Relaxed crystal structures

LaEr3S6 (P21/m), relaxed in r2SCAN:
{"group": "P2_1/m", "cell": {"a": 11.028, "b": 3.981, "c": 11.294, "beta": 108.88}, "sites": [["La", "2e", 0.0516, 0.25, 0.1961], ["Er", "2e", 0.1614, 0.25, 0.5882], ["Er", "2e", 0.4458, 0.25, 0.3335], ["Er", "2e", 0.6786, 0.25, 0.0011], ["S", "2e", 0.1219, 0.25, 0.9633], ["S", "2e", 0.3925, 0.25, 0.5559], ["S", "2e", 0.478, 0.25, 0.111], ["S", "2e", 0.7287, 0.25, 0.7697], ["S", "2e", 0.8009, 0.25, 0.2515], ["S", "2e", 0.9179, 0.25, 0.5909]]}

LaWN3 (Pna21), relaxed in r2SCAN:
{"group": "Pna2_1", "cell": {"a": 5.626, "b": 5.631, "c": 8.18}, "sites": [["La", "4a", 0.019, 0.9957, 0.27], ["W", "4a", 0.521, 0.0054, 0.0291], ["N", "4a", 0.4965, 0.0563, 0.2512], ["N", "4a", 0.2642, 0.7285, 0.0306], ["N", "4a", 0.715, 0.2745, 0.9732]]}

La2GeI2 (R-3m), relaxed in r2SCAN:
{"group": "R-3m", "cell": {"a": 4.501, "c": 33.453}, "sites": [["Ge", "3a", 0, 0, 0], ["La", "6c", 0, 0, 0.3835], ["I", "6c", 0, 0, 0.2215]]}

LaMoN3 (Pna21), relaxed in r2SCAN:
{"group": "Pna2_1", "cell": {"a": 5.681, "b": 5.628, "c": 8.206}, "sites": [["La", "4a", 0.0299, 0.9951, 0.27], ["Mo", "4a", 0.5323, 0.0078, 0.0352], ["N", "4a", 0.4943, 0.0603, 0.2528], ["N", "4a", 0.2704, 0.718, 0.0363], ["N", "4a", 0.7019, 0.2803, 0.9753]]}

La2CBr2 (R-3m), relaxed in r2SCAN:
{"group": "R-3m", "cell": {"a": 4.053, "c": 30.873}, "sites": [["C", "3a", 0, 0, 0], ["La", "6c", 0, 0, 0.3806], ["Br", "6c", 0, 0, 0.2217]]}

La2CI2 (R-3m), relaxed in r2SCAN:
{"group": "R-3m", "cell": {"a": 4.126, "c": 33.338}, "sites": [["C", "3a", 0, 0, 0], ["La", "6c", 0, 0, 0.3765], ["I", "6c", 0, 0, 0.2225]]}

LaLuTe3 (Cmcm), relaxed in BEEF-vdW:
{"group": "Cmcm", "cell": {"a": 4.38, "b": 14.254, "c": 10.859}, "sites": [["La", "4c", 0, 0.75, 0.25], ["Lu", "4a", 0, 0, 0], ["Te", "4c", 0, 0.0845, 0.25], ["Te", "8f", 0, 0.3564, 0.0593]]}

LaLuSe3 (Cmcm), relaxed in r2SCAN:
{"group": "Cmcm", "cell": {"a": 4.073, "b": 13.15, "c": 9.997}, "sites": [["La", "4c", 0, 0.7471, 0.25], ["Lu", "4a", 0, 0, 0], ["Se", "4c", 0, 0.0829, 0.25], ["Se", "8f", 0, 0.3589, 0.0609]]}

LaScSe3 (Cmcm), relaxed in r2SCAN:
{"group": "Cmcm", "cell": {"a": 4.021, "b": 12.846, "c": 9.811}, "sites": [["La", "4c", 0, 0.7462, 0.25], ["Sc", "4a", 0, 0, 0], ["Se", "4c", 0, 0.0754, 0.25], ["Se", "8f", 0, 0.3614, 0.0571]]}

LaYTe3 (Cmcm), relaxed in BEEF-vdW:
{"group": "Cmcm", "cell": {"a": 4.403, "b": 14.383, "c": 10.975}, "sites": [["La", "4c", 0, 0.7502, 0.25], ["Y", "4a", 0, 0, 0], ["Te", "4c", 0, 0.0873, 0.25], ["Te", "8f", 0, 0.3553, 0.0623]]}

LaLuTeSe2 (Cmcm), relaxed in r2SCAN:
{"group": "Cmcm", "cell": {"a": 4.07, "b": 13.149, "c": 10.935}, "sites": [["La", "4c", 0, 0.7753, 0.25], ["Lu", "4a", 0, 0, 0], ["Te", "4c", 0, 0.0878, 0.25], ["Se", "8f", 0, 0.3629, 0.0671]]}

LaLu2AcTe6 (Amm2), relaxed in r2SCAN:
{"group": "Amm2", "cell": {"a": 10.857, "b": 4.394, "c": 14.187}, "sites": [["La", "2a", 0, 0, 0.749], ["Ac", "2b", 0.5, 0, 0.251], ["Lu", "4c", 0.2473, 0, -0.0005], ["Te", "2a", 0, 0, 0.0845], ["Te", "2b", 0.5, 0, 0.9247], ["Te", "4c", 0.1882, 0, 0.3582], ["Te", "4c", 0.3028, 0, 0.642]]}

LaScTe3 (Pnma), relaxed in BEEF-vdW:
{"group": "Pnma", "cell": {"a": 8.189, "b": 10.862, "c": 7.339}, "sites": [["La", "4c", 0.1163, 0.25, 0.9504], ["Sc", "4b", 0, 0, 0.5], ["Te", "4c", 0.4695, 0.25, 0.1379], ["Te", "8d", 0.3196, 0.0615, 0.6665]]}

LaYCI2 (R3m), relaxed in BEEF-vdW:
{"group": "R3m", "cell": {"a": 4.008, "c": 33.398}, "sites": [["C", "3a", 0, 0, 0], ["La", "3a", 0, 0, 0.3764], ["Y", "3a", 0, 0, 0.6272], ["I", "3a", 0, 0, 0.7798], ["I", "3a", 0, 0, 0.2303]]}

LaYGeI2 (R3m), relaxed in BEEF-vdW:
{"group": "R3m", "cell": {"a": 4.394, "c": 33.497}, "sites": [["Ge", "3a", 0, 0, 0], ["La", "3a", 0, 0, 0.384], ["Y", "3a", 0, 0, 0.6204], ["I", "3a", 0, 0, 0.7816], ["I", "3a", 0, 0, 0.2287]]}

LaYGeBr2 (R3m), relaxed in r2SCAN:
{"group": "R3m", "cell": {"a": 4.283, "c": 30.568}, "sites": [["Ge", "3a", 0, 0, 0], ["La", "3a", 0, 0, 0.3897], ["Y", "3a", 0, 0, 0.6153], ["Br", "3a", 0, 0, 0.7841], ["Br", "3a", 0, 0, 0.227]]}
